Relaxed structures from a DFT study of an adatom of C on free-standing monolayer 1T-SnS2

They can include metastable forms and reference structures, such as a clean host or a free molecule. Learned potentials proposed many of the starting structures, and made any amorphous part.

A slab (CS72Sn36, charge +1, net moment 1 μB), relaxed in HSE06:
109
Lattice="21.9573 0 0 -10.9787 19.0156 0 0 0 19" pbc="T T F"
S 5.591 1.123 7.521
S 9.176 1.06 7.627
S 7.326 4.246 7.637
S 10.983 4.224 7.637
S 14.64 4.21 7.643
S 18.292 4.212 7.646
S -1.825 7.399 7.607
S 1.836 7.401 7.641
S 12.799 7.384 7.629
S 16.462 7.382 7.602
S 14.628 10.538 7.605
S -3.657 10.57 7.596
S 0.012 10.577 7.626
S -5.502 13.744 7.626
S -1.826 13.745 7.627
S -3.677 16.909 7.639
S 12.824 1.049 7.661
S 16.487 1.037 7.71
S 0.007 4.221 7.665
S 3.644 4.214 7.674
S 5.49 7.401 7.661
S 9.145 7.398 7.654
S 3.672 10.581 7.667
S 7.323 10.584 7.697
S 10.96 10.561 7.674
S 1.848 13.744 7.666
S 12.782 13.7 7.691
S 5.513 13.752 7.731
S 0.01 16.906 7.654
S 3.687 16.9 7.707
S 1.765 1.001 7.826
S 20.148 1.021 7.797
S 9.161 13.778 7.796
S -7.422 16.9 7.794
S 7.369 16.9 7.816
S 11.044 16.949 8.03
Sn 3.847 0.132 8.886
Sn -5.477 9.487 9.046
Sn 7.378 0.004 9.067
Sn 10.996 0.001 9.102
Sn 14.631 0.001 9.145
Sn -1.862 3.227 9.134
Sn 5.512 3.228 9.091
Sn 9.163 3.178 9.084
Sn 12.809 3.168 9.101
Sn 16.455 3.175 9.122
Sn 10.979 6.331 9.096
Sn 14.636 6.33 9.076
Sn -3.666 6.356 9.061
Sn -0.007 6.36 9.082
Sn 3.656 6.362 9.104
Sn 7.323 6.35 9.108
Sn -1.827 9.513 9.054
Sn 1.83 9.519 9.093
Sn 5.486 9.514 9.124
Sn 9.137 9.486 9.129
Sn 12.805 9.476 9.09
Sn 14.667 12.599 9.069
Sn -3.649 12.667 9.058
Sn 0.006 12.679 9.088
Sn 3.66 12.68 9.139
Sn -5.471 15.827 9.106
Sn -1.815 15.84 9.087
Sn 1.835 15.845 9.126
Sn 18.262 0.012 9.235
Sn 1.81 3.209 9.165
Sn 10.949 12.607 9.183
Sn 7.312 12.67 9.191
Sn 12.804 15.633 9.238
Sn 5.485 15.847 9.203
Sn 9.134 15.84 9.341
Sn 21.856 0.106 9.418
S 3.682 2.058 10.528
S 7.309 2.103 10.514
S 10.967 2.113 10.547
S 9.146 5.272 10.548
S 12.808 5.282 10.541
S 16.466 5.304 10.533
S -1.856 5.353 10.542
S 14.652 8.444 10.517
S -3.66 8.464 10.506
S -0.008 8.466 10.527
S -5.466 11.587 10.511
S -1.836 11.621 10.518
S -3.653 14.787 10.535
S -5.536 18.003 10.494
S -1.841 17.956 10.544
S 14.621 2.125 10.574
S 18.272 2.161 10.611
S 1.836 5.321 10.569
S 5.486 5.286 10.562
S 7.31 8.435 10.576
S 10.984 8.431 10.556
S 3.652 8.459 10.56
S 1.816 11.619 10.559
S 5.474 11.606 10.605
S 9.136 11.566 10.627
S 12.838 11.578 10.556
S -7.235 14.664 10.587
S -0.011 14.786 10.552
S 3.637 14.783 10.608
S 1.809 17.959 10.578
S 5.444 17.967 10.648
S -0.073 2.312 10.666
S 10.98 14.672 10.726
S 7.287 14.76 10.699
S 9.055 17.975 10.787
C -9.665 18.559 11.02
S -8.84 17.325 11.479

A slab (CS72Sn36), relaxed in HSE06:
109
Lattice="21.9573 0 0 -10.9787 19.0156 0 0 0 19" pbc="T T F"
S 1.947 1.132 7.61
S 5.524 1.062 7.71
S 9.172 1.051 7.742
S 3.666 4.249 7.729
S 7.326 4.23 7.724
S 10.987 4.213 7.733
S 14.642 4.202 7.746
S -1.825 7.4 7.724
S 1.831 7.399 7.745
S 5.487 7.405 7.745
S 9.141 7.4 7.727
S 12.802 7.39 7.692
S 16.474 7.4 7.689
S -3.648 10.574 7.701
S 0.011 10.576 7.742
S 10.959 10.571 7.731
S 14.64 10.573 7.682
S -5.484 13.738 7.703
S -1.813 13.741 7.737
S 12.795 13.739 7.733
S -7.331 16.901 7.728
S -3.646 16.907 7.728
S 12.843 1.032 7.814
S -0.02 4.22 7.769
S 18.309 4.225 7.757
S 3.659 10.581 7.783
S 7.306 10.584 7.792
S 1.847 13.747 7.812
S 0.026 16.899 7.787
S 16.514 0.996 7.948
S 20.084 1.025 7.91
S 5.49 13.769 7.905
S 9.119 13.753 7.877
S 3.7 16.896 7.925
S 10.918 16.906 7.872
S 7.335 16.934 8.137
Sn 0.189 0.12 8.959
Sn 14.636 6.356 9.147
Sn -5.488 9.513 9.133
Sn 12.818 9.5 9.14
Sn -7.314 12.676 9.149
Sn 3.717 0.001 9.154
Sn 7.338 0.001 9.181
Sn 10.978 0 9.23
Sn 1.847 3.218 9.188
Sn 5.503 3.178 9.17
Sn 9.154 3.17 9.184
Sn 12.805 3.17 9.219
Sn 16.451 3.215 9.245
Sn -3.665 6.35 9.168
Sn 3.662 6.348 9.196
Sn 7.322 6.338 9.185
Sn 10.979 6.336 9.166
Sn -0.004 6.351 9.19
Sn -1.831 9.514 9.168
Sn 1.825 9.51 9.204
Sn 5.477 9.493 9.223
Sn 9.147 9.496 9.204
Sn 11.005 12.638 9.225
Sn -3.656 12.679 9.159
Sn -0.002 12.678 9.211
Sn -5.478 15.842 9.161
Sn -1.826 15.845 9.197
Sn 12.812 15.831 9.214
Sn 20.104 3.186 9.27
Sn 7.283 12.631 9.324
Sn 3.65 12.67 9.281
Sn 1.824 15.845 9.292
Sn 14.618 0 9.363
Sn 9.118 15.702 9.445
Sn 5.471 15.837 9.466
Sn 18.227 0.069 9.591
S 0.043 2.054 10.618
S 3.672 2.11 10.604
S 7.316 2.116 10.627
S 5.493 5.275 10.633
S 9.151 5.283 10.626
S 12.806 5.309 10.62
S 16.433 5.371 10.632
S 10.996 8.441 10.614
S -3.667 8.468 10.605
S -0.009 8.458 10.639
S 14.64 8.465 10.589
S -5.489 11.621 10.595
S -1.846 11.618 10.63
S 12.851 11.572 10.617
S -7.288 14.791 10.621
S -3.665 14.786 10.622
S -9.162 18.022 10.584
S -5.483 17.961 10.623
S 10.957 2.128 10.66
S 14.599 2.166 10.721
S -1.819 5.326 10.658
S 1.834 5.29 10.652
S 3.645 8.429 10.661
S 7.322 8.427 10.652
S 5.454 11.544 10.73
S 1.802 11.599 10.684
S 9.172 11.571 10.691
S 11.147 14.643 10.745
S -0.035 14.779 10.684
S -1.852 17.959 10.654
S 1.762 17.965 10.745
S 18.216 2.362 10.785
S 3.595 14.746 10.795
S 7.236 14.629 10.883
S 5.347 17.948 10.931
C 8.722 18.751 11.185
S 9.49 17.385 11.39

A slab (CS72Sn36, charge -1, net moment 1 μB), relaxed in r2SCAN+rVV10:
109
Lattice="21.931 0 0 -10.9655 18.9928 0 0 0 19" pbc="T T F"
S 16.44 7.383 7.646
S -3.64 10.538 7.616
S 0.022 10.538 7.639
S -5.465 13.701 7.635
S -1.799 13.703 7.612
S 1.855 13.71 7.649
S -3.628 16.875 7.638
S 0.028 16.881 7.63
S 5.488 1.071 7.718
S 9.143 1.069 7.657
S 12.799 1.062 7.661
S 16.463 1.053 7.74
S 7.282 4.219 7.723
S 10.951 4.231 7.676
S 14.619 4.221 7.679
S 18.276 4.205 7.721
S -1.815 7.374 7.658
S 1.835 7.368 7.702
S 5.475 7.376 7.717
S 9.123 7.398 7.705
S 12.776 7.4 7.675
S 3.671 10.545 7.683
S 7.312 10.566 7.724
S 10.952 10.588 7.731
S 14.603 10.558 7.659
S 5.5 13.723 7.722
S -7.242 16.866 7.701
S 3.675 16.879 7.686
S 0.016 4.202 7.778
S 3.617 4.185 7.796
S 12.775 13.736 7.753
S 9.143 13.767 7.815
S 7.331 16.885 7.821
S 20.139 1.02 7.94
S 1.755 0.995 8.012
S 10.946 16.98 8.03
Sn 12.782 3.173 9.137
Sn 14.609 6.342 9.13
Sn -3.665 6.353 9.129
Sn -5.476 9.5 9.097
Sn -1.822 9.492 9.095
Sn 1.832 9.489 9.135
Sn -7.278 12.652 9.144
Sn -3.637 12.651 9.078
Sn 0.012 12.656 9.091
Sn 3.662 12.66 9.146
Sn -5.444 15.804 9.127
Sn -1.805 15.819 9.083
Sn 1.836 15.825 9.114
Sn -3.616 18.977 9.13
Sn 0.007 18.989 9.11
Sn 14.6 0.001 9.154
Sn 5.468 3.16 9.241
Sn 9.13 3.168 9.15
Sn 16.431 3.176 9.187
Sn -0.004 6.327 9.174
Sn 3.648 6.321 9.198
Sn 7.303 6.329 9.181
Sn 10.957 6.339 9.15
Sn 5.482 9.494 9.17
Sn 9.134 9.504 9.185
Sn 12.788 9.51 9.153
Sn 7.311 12.67 9.216
Sn -9.094 15.782 9.239
Sn 5.479 15.832 9.207
Sn -7.216 18.98 9.19
Sn 18.221 0.003 9.302
Sn 1.802 3.149 9.343
Sn -1.856 3.215 9.267
Sn 10.957 12.68 9.259
Sn 9.131 15.848 9.376
Sn 21.79 0.075 9.66
S 7.348 2.092 10.631
S 10.963 2.107 10.593
S 14.578 2.124 10.62
S 9.146 5.275 10.625
S 12.786 5.285 10.602
S 16.423 5.313 10.607
S 7.306 8.438 10.643
S 10.973 8.437 10.627
S 14.627 8.448 10.586
S -3.661 8.467 10.571
S -0.01 8.464 10.597
S 3.652 8.455 10.631
S -5.445 11.573 10.568
S -1.816 11.601 10.552
S 1.818 11.608 10.588
S 5.462 11.595 10.641
S 12.827 11.59 10.64
S -3.6 14.746 10.559
S 0.01 14.763 10.561
S 3.624 14.764 10.62
S -5.334 17.892 10.635
S -1.785 17.928 10.575
S 1.801 17.933 10.592
S 3.69 2.101 10.747
S 18.193 2.164 10.715
S 1.828 5.334 10.697
S 5.497 5.29 10.674
S -1.889 5.38 10.651
S 9.127 11.577 10.685
S -7.148 14.658 10.657
S 7.253 14.738 10.726
S 5.369 17.945 10.685
S 10.953 14.718 10.781
S -0.113 2.386 10.865
S 8.867 17.897 10.904
S -8.628 17.6 11.113
C -9.906 18.564 11.388

A slab (CS72Sn36, charge -1, net moment 3 μB), relaxed in r2SCAN+rVV10:
109
Lattice="21.931 0 0 -10.9655 18.9928 0 0 0 19" pbc="T T F"
S 1.928 1.008 7.821
S 16.356 1.004 7.815
S 20.109 1.053 7.812
S 0.014 4.326 7.821
S 18.275 4.329 7.815
S 7.227 16.819 7.822
S 11.058 16.82 7.822
S 5.522 1.064 7.925
S 9.14 1.056 7.932
S 12.76 1.062 7.919
S -1.822 7.43 7.906
S 1.859 7.413 7.928
S 16.426 7.414 7.921
S 3.662 10.549 7.94
S -3.66 10.565 7.911
S 0.014 10.564 7.913
S 14.622 10.551 7.936
S -5.472 13.702 7.913
S -1.824 13.715 7.903
S 1.825 13.7 7.913
S 5.477 13.678 7.928
S 12.807 13.68 7.928
S -7.269 16.86 7.908
S -3.636 16.882 7.911
S -0.013 16.881 7.908
S 3.621 16.857 7.904
S 3.691 4.239 7.959
S 7.313 4.227 7.969
S 10.968 4.227 7.965
S 14.595 4.237 7.953
S 5.493 7.383 7.973
S 9.141 7.386 7.979
S 12.79 7.383 7.967
S 7.32 10.547 7.974
S 10.963 10.548 7.972
S 9.142 13.678 7.961
Sn -1.824 3.291 9.14
Sn -10.853 18.929 9.141
Sn 7.205 18.929 9.14
Sn 1.88 3.193 9.38
Sn 5.5 3.152 9.439
Sn 9.142 3.16 9.421
Sn 12.785 3.152 9.432
Sn 16.406 3.191 9.376
Sn 3.655 6.347 9.442
Sn 7.314 6.329 9.447
Sn 10.971 6.329 9.443
Sn 14.63 6.347 9.434
Sn -3.661 6.369 9.37
Sn 0.013 6.37 9.374
Sn -5.478 9.506 9.394
Sn -1.824 9.514 9.375
Sn 1.831 9.507 9.399
Sn 5.483 9.497 9.429
Sn 9.142 9.496 9.449
Sn 12.801 9.497 9.424
Sn -7.296 12.656 9.397
Sn -3.648 12.663 9.373
Sn 0 12.663 9.374
Sn 3.649 12.656 9.399
Sn 7.297 12.656 9.443
Sn 10.987 12.656 9.442
Sn -9.105 15.798 9.376
Sn -5.463 15.817 9.376
Sn -1.824 15.823 9.371
Sn 1.815 15.817 9.373
Sn 5.457 15.798 9.374
Sn 9.142 15.77 9.382
Sn -7.267 18.98 9.374
Sn -3.642 18.985 9.394
Sn -0.005 18.986 9.39
Sn 3.62 18.981 9.368
S -1.825 5.292 10.788
S -3.647 8.465 10.85
S -1.824 11.62 10.844
S -3.638 14.765 10.843
S -0.009 14.765 10.843
S -9.12 17.929 10.791
S 1.812 17.921 10.847
S 5.47 17.929 10.788
S -0.315 1.926 10.918
S 18.595 1.927 10.913
S 3.748 2.041 10.893
S 14.532 2.039 10.887
S 7.332 2.099 10.883
S 10.953 2.099 10.879
S 5.485 5.273 10.903
S 9.143 5.272 10.902
S 12.8 5.272 10.896
S 1.816 5.386 10.894
S 16.466 5.389 10.889
S 7.314 8.44 10.907
S 10.972 8.44 10.904
S -0.001 8.465 10.854
S 3.658 8.46 10.889
S 14.625 8.459 10.882
S -5.467 11.611 10.859
S 1.819 11.613 10.862
S 5.469 11.597 10.889
S 9.142 11.608 10.905
S 12.815 11.596 10.886
S 7.209 14.729 10.895
S 11.074 14.729 10.896
S -7.282 14.763 10.853
S 3.634 14.764 10.853
S -5.459 17.921 10.852
S -1.823 17.925 10.856
S 9.141 18.305 10.919
C 20.106 1.055 11.188

A slab (CS72Sn36, charge -1, net moment 1 μB), relaxed in HSE06:
109
Lattice="21.9573 0 0 -10.9787 19.0156 0 0 0 19" pbc="T T F"
S 16.462 7.392 7.639
S 0.023 10.548 7.632
S -3.643 10.55 7.61
S -5.469 13.716 7.634
S -1.801 13.719 7.606
S 1.857 13.724 7.639
S -3.629 16.895 7.638
S 0.026 16.9 7.622
S 5.491 1.07 7.729
S 9.151 1.067 7.655
S 12.815 1.062 7.652
S 16.487 1.052 7.738
S 7.289 4.221 7.721
S 10.965 4.235 7.668
S 14.639 4.225 7.672
S 18.305 4.206 7.724
S -1.816 7.38 7.655
S 1.838 7.374 7.7
S 5.481 7.382 7.712
S 9.135 7.405 7.696
S 12.793 7.409 7.666
S 3.675 10.555 7.674
S 7.321 10.576 7.714
S 10.966 10.603 7.726
S 14.623 10.576 7.656
S 5.506 13.737 7.713
S -7.246 16.885 7.708
S 3.679 16.898 7.677
S 0.014 4.205 7.785
S 3.623 4.189 7.8
S 9.153 13.781 7.811
S 12.792 13.76 7.761
S 7.336 16.905 7.819
S 1.757 0.998 8.029
S 20.172 1.017 7.962
S 10.954 17 8.04
Sn 14.618 0 9.13
Sn 9.142 3.171 9.131
Sn 12.798 3.177 9.112
Sn 10.972 6.346 9.125
Sn 14.628 6.349 9.106
Sn -3.669 6.359 9.11
Sn -5.482 9.511 9.075
Sn -1.823 9.502 9.074
Sn 1.835 9.499 9.113
Sn 5.49 9.504 9.147
Sn 12.804 9.522 9.131
Sn -7.285 12.671 9.132
Sn -3.64 12.666 9.059
Sn 0.013 12.669 9.066
Sn 3.666 12.673 9.12
Sn -5.45 15.822 9.115
Sn -1.806 15.837 9.063
Sn 1.837 15.843 9.088
Sn -3.621 18.997 9.119
Sn 0.007 19.011 9.088
Sn 5.475 3.164 9.23
Sn 16.452 3.178 9.17
Sn -0.004 6.333 9.159
Sn 3.654 6.326 9.182
Sn 7.313 6.336 9.159
Sn 9.146 9.514 9.16
Sn 7.32 12.683 9.192
Sn 10.969 12.697 9.243
Sn -9.107 15.81 9.235
Sn 5.484 15.849 9.183
Sn -7.229 18.999 9.192
Sn 18.242 -0.001 9.292
Sn -1.855 3.217 9.265
Sn 1.805 3.151 9.34
Sn 9.139 15.865 9.364
Sn 21.815 0.069 9.676
S -3.666 8.477 10.535
S 14.645 8.457 10.547
S -5.446 11.583 10.535
S -1.815 11.614 10.515
S 1.822 11.621 10.548
S -3.597 14.761 10.525
S 0.012 14.779 10.522
S -1.78 17.946 10.542
S 7.36 2.096 10.601
S 10.98 2.11 10.554
S 14.593 2.125 10.581
S 5.507 5.3 10.641
S 9.16 5.283 10.587
S 12.801 5.291 10.561
S 16.44 5.321 10.571
S -1.892 5.39 10.623
S 7.317 8.447 10.604
S 10.986 8.445 10.586
S -0.009 8.475 10.562
S 3.657 8.466 10.595
S 5.468 11.607 10.601
S 9.134 11.585 10.647
S 12.841 11.6 10.607
S -7.15 14.672 10.632
S 3.627 14.78 10.579
S -5.331 17.909 10.612
S 1.803 17.954 10.552
S 5.368 17.962 10.649
S 3.704 2.115 10.727
S 18.21 2.166 10.688
S 1.831 5.345 10.669
S 7.253 14.75 10.689
S 10.957 14.726 10.755
S -0.112 2.397 10.851
S 8.859 17.909 10.884
S -8.642 17.626 11.093
C -9.924 18.576 11.394

A slab (CS72Sn36, charge -2), relaxed in r2SCAN+rVV10:
109
Lattice="21.931 0 0 -10.9655 18.9928 0 0 0 19" pbc="T T F"
S 9.12 1.071 7.647
S 12.792 1.064 7.635
S 16.44 7.383 7.635
S -3.634 10.53 7.598
S 0.019 10.534 7.619
S 14.599 10.559 7.646
S -5.463 13.694 7.616
S -1.79 13.696 7.582
S 1.853 13.709 7.619
S -7.209 16.824 7.644
S -3.625 16.877 7.617
S 0.029 16.876 7.598
S 5.474 1.064 7.73
S 16.454 1.063 7.716
S 7.269 4.213 7.722
S 10.937 4.234 7.663
S 14.614 4.224 7.663
S 18.272 4.212 7.716
S -1.822 7.375 7.652
S 1.835 7.369 7.695
S 5.466 7.38 7.709
S 9.117 7.399 7.696
S 12.767 7.405 7.663
S 3.672 10.542 7.665
S 7.307 10.569 7.709
S 10.951 10.591 7.722
S 5.502 13.72 7.694
S 12.781 13.72 7.73
S 3.668 16.883 7.652
S 0.013 4.205 7.789
S 3.607 4.193 7.795
S 9.138 13.773 7.794
S 7.33 16.88 7.789
S 20.14 1.034 7.935
S 1.705 1.034 8.006
S 10.923 17 8.005
Sn 14.594 0.002 9.124
Sn 9.114 3.162 9.142
Sn 12.772 3.174 9.117
Sn 10.949 6.341 9.138
Sn 14.603 6.346 9.117
Sn -3.67 6.353 9.124
Sn -5.479 9.503 9.085
Sn -1.825 9.493 9.081
Sn 1.829 9.491 9.12
Sn 12.784 9.519 9.142
Sn -7.275 12.66 9.131
Sn -3.637 12.651 9.057
Sn 0.009 12.657 9.063
Sn 3.661 12.664 9.12
Sn -5.443 15.804 9.111
Sn -1.809 15.817 9.058
Sn 1.832 15.828 9.081
Sn -3.636 18.964 9.132
Sn -0.004 18.987 9.085
Sn 16.426 3.179 9.172
Sn -0.01 6.329 9.176
Sn 3.642 6.32 9.195
Sn 7.295 6.328 9.174
Sn 5.481 9.498 9.157
Sn 9.133 9.512 9.174
Sn 7.314 12.679 9.195
Sn -9.073 15.797 9.194
Sn 5.479 15.837 9.176
Sn -7.251 18.952 9.196
Sn 18.219 0.004 9.277
Sn 5.446 3.15 9.251
Sn 20.072 3.213 9.277
Sn 10.961 12.702 9.25
Sn 1.798 3.152 9.358
Sn 9.134 15.86 9.357
Sn 21.794 0.079 9.652
S -1.81 11.598 10.532
S -3.595 14.737 10.536
S 0.017 14.761 10.532
S 7.344 2.087 10.631
S 10.956 2.11 10.575
S 14.57 2.123 10.597
S 9.144 5.274 10.616
S 12.776 5.286 10.587
S 16.413 5.314 10.597
S 7.301 8.447 10.633
S 10.97 8.437 10.616
S -3.662 8.466 10.562
S -0.018 8.475 10.589
S 3.65 8.462 10.621
S 14.617 8.45 10.575
S -5.452 11.569 10.556
S 1.814 11.615 10.565
S 5.462 11.601 10.621
S 12.83 11.59 10.63
S -7.125 14.649 10.648
S 3.617 14.772 10.589
S -5.282 17.838 10.649
S -1.779 17.93 10.556
S 1.803 17.932 10.562
S 18.173 2.17 10.708
S 1.82 5.346 10.702
S 5.493 5.298 10.67
S -1.905 5.382 10.656
S 9.124 11.587 10.67
S 7.246 14.744 10.701
S 5.352 17.951 10.656
S 3.671 2.158 10.772
S 10.933 14.736 10.771
S -0.114 2.379 10.882
S 8.848 17.902 10.882
S -8.643 17.652 11.125
C -10.015 18.443 11.418

A slab (CS72Sn36), relaxed in r2SCAN+rVV10:
109
Lattice="21.931 0 0 -10.9655 18.9928 0 0 0 19" pbc="T T F"
S 19.806 0.881 7.331
S 1.913 1.109 8.448
S 0.089 4.267 8.449
S 12.805 1.036 8.545
S 5.522 1.067 8.478
S 9.158 1.056 8.505
S 3.698 4.245 8.488
S 7.341 4.233 8.496
S 10.985 4.215 8.511
S 14.633 4.183 8.523
S 18.252 4.174 8.485
S -1.814 7.378 8.468
S 1.857 7.414 8.478
S 5.508 7.406 8.496
S 9.154 7.395 8.499
S 12.804 7.379 8.494
S 16.452 7.368 8.483
S -3.655 10.548 8.48
S 0.004 10.554 8.492
S 3.666 10.568 8.505
S 7.315 10.571 8.511
S 10.965 10.565 8.494
S 14.621 10.552 8.482
S -5.486 13.719 8.479
S -1.828 13.716 8.5
S 1.824 13.722 8.532
S 5.472 13.737 8.544
S 9.111 13.747 8.523
S 12.779 13.729 8.483
S -7.311 16.898 8.467
S -3.651 16.884 8.492
S 0.003 16.877 8.532
S 10.913 16.886 8.485
S 3.647 16.878 8.603
S 16.497 0.964 8.662
C 20.425 1.239 8.742
S 7.256 16.971 8.661
Sn 3.67 0.028 9.927
Sn 0.027 0.08 9.918
Sn -1.746 3.148 9.919
Sn -3.635 6.3 9.925
Sn 0.032 6.33 9.927
Sn -5.476 9.487 9.944
Sn -1.827 9.482 9.942
Sn -7.315 12.672 9.944
Sn -5.495 15.835 9.941
Sn -9.155 15.861 9.924
Sn 7.309 0.007 9.958
Sn 1.869 3.189 9.955
Sn 5.508 3.18 9.956
Sn 9.149 3.172 9.972
Sn 12.796 3.166 9.996
Sn 16.466 3.157 10.004
Sn 3.681 6.346 9.956
Sn 7.328 6.341 9.967
Sn 10.979 6.336 9.966
Sn 14.635 6.323 9.961
Sn 1.833 9.492 9.958
Sn 5.494 9.503 9.972
Sn 9.149 9.505 9.966
Sn 12.802 9.501 9.952
Sn -0.014 12.648 9.972
Sn 3.642 12.643 9.994
Sn -3.664 12.657 9.951
Sn 7.313 12.664 9.996
Sn 10.965 12.678 9.961
Sn -1.846 15.822 9.972
Sn 1.797 15.81 10.023
Sn 9.139 15.847 10.003
Sn -0.023 18.99 9.993
Sn 5.443 15.777 10.068
Sn 3.591 18.984 10.068
Sn 7.112 18.879 10.369
S 3.698 2.124 11.415
S 7.328 2.118 11.429
S -1.807 5.244 11.383
S 1.861 5.306 11.416
S 5.511 5.292 11.428
S 9.157 5.286 11.434
S 12.807 5.287 11.44
S 16.466 5.277 11.433
S -3.647 8.419 11.399
S -0.002 8.426 11.409
S 14.631 8.441 11.416
S 3.67 8.452 11.429
S 7.329 8.452 11.434
S 10.982 8.451 11.426
S -5.489 11.603 11.41
S -1.843 11.59 11.42
S 1.811 11.586 11.443
S 9.154 11.614 11.44
S 12.798 11.616 11.416
S -7.326 14.79 11.399
S -3.677 14.768 11.42
S 10.975 14.788 11.432
S -5.496 17.943 11.409
S -1.854 17.934 11.442
S -9.155 17.971 11.383
S 10.965 2.113 11.452
S 14.617 2.12 11.486
S 18.293 2.101 11.487
S 0.097 2.166 11.451
S 5.485 11.604 11.452
S 3.614 14.727 11.5
S -0.034 14.753 11.457
S 7.317 14.764 11.486
S 1.768 17.925 11.5
S 9.139 17.96 11.485
S 5.322 17.845 11.669

A slab (CS72Sn36), relaxed in HSE06:
109
Lattice="21.9573 0 0 -10.9787 19.0156 0 0 0 19" pbc="T T F"
S 19.827 0.88 7.33
S 1.932 1.114 8.459
S 5.536 1.07 8.507
S 9.168 1.058 8.54
S 7.353 4.24 8.532
S 10.998 4.221 8.548
S 18.269 4.181 8.501
S 0.101 4.284 8.459
S 3.713 4.256 8.514
S -1.817 7.389 8.492
S 1.865 7.428 8.507
S 5.519 7.417 8.532
S 9.166 7.405 8.539
S 12.818 7.388 8.531
S 16.468 7.378 8.512
S -3.662 10.56 8.512
S 0.003 10.567 8.524
S 3.671 10.58 8.54
S 7.324 10.583 8.549
S 10.977 10.576 8.532
S 14.637 10.564 8.518
S -5.494 13.733 8.512
S -1.833 13.731 8.533
S 12.794 13.742 8.513
S -7.317 16.917 8.492
S -3.656 16.904 8.524
S 10.926 16.901 8.502
S 12.815 1.037 8.577
S 14.646 4.187 8.553
S 1.824 13.736 8.564
S 5.476 13.748 8.577
S 9.119 13.76 8.555
S -0.001 16.896 8.564
S 3.647 16.895 8.634
S 16.506 0.958 8.687
C 20.461 1.247 8.728
S 7.253 16.984 8.687
Sn 3.677 0.03 9.934
Sn 0.031 0.088 9.893
Sn -1.74 3.151 9.894
Sn -3.64 6.305 9.929
Sn 0.034 6.338 9.933
Sn -9.168 15.881 9.93
Sn 7.318 0.007 9.976
Sn 1.877 3.196 9.955
Sn 5.518 3.185 9.972
Sn 9.161 3.176 9.994
Sn 12.812 3.169 10.015
Sn 16.486 3.156 10.011
Sn 7.339 6.35 9.99
Sn 10.993 6.344 9.989
Sn 14.653 6.328 9.977
Sn 3.687 6.355 9.972
Sn -5.484 9.497 9.962
Sn -1.831 9.492 9.955
Sn 1.835 9.503 9.976
Sn 5.502 9.515 9.994
Sn 9.161 9.517 9.99
Sn 12.817 9.513 9.973
Sn -7.325 12.687 9.963
Sn -3.67 12.671 9.969
Sn -0.016 12.662 9.989
Sn 3.644 12.657 10.012
Sn 7.321 12.68 10.016
Sn 10.977 12.695 9.979
Sn -1.85 15.84 9.989
Sn 1.796 15.827 10.038
Sn -5.503 15.854 9.955
Sn 9.146 15.87 10.012
Sn -0.025 19.012 10.011
Sn 5.446 15.792 10.082
Sn 3.591 19.006 10.081
Sn 7.11 18.895 10.378
S 3.703 2.127 11.408
S 7.336 2.12 11.433
S 0.1 2.17 11.424
S -1.808 5.238 11.361
S 1.864 5.312 11.408
S 5.517 5.298 11.431
S 9.169 5.292 11.442
S 12.825 5.292 11.444
S 16.491 5.279 11.426
S -3.651 8.423 11.396
S -0.003 8.432 11.406
S 14.651 8.449 11.419
S 3.674 8.462 11.433
S 7.338 8.464 11.442
S 10.997 8.462 11.433
S -5.496 11.617 11.412
S -1.846 11.602 11.421
S 1.811 11.599 11.445
S 9.165 11.63 11.445
S 12.813 11.632 11.42
S -7.339 14.812 11.396
S -3.684 14.786 11.421
S 10.987 14.812 11.427
S -9.176 18 11.361
S -5.507 17.966 11.406
S -1.857 17.954 11.445
S 10.979 2.115 11.456
S 14.635 2.119 11.484
S 18.323 2.099 11.462
S 5.491 11.619 11.457
S 3.616 14.744 11.501
S -0.036 14.769 11.458
S 7.323 14.784 11.485
S 1.768 17.945 11.5
S 9.15 17.99 11.462
S 5.322 17.862 11.67
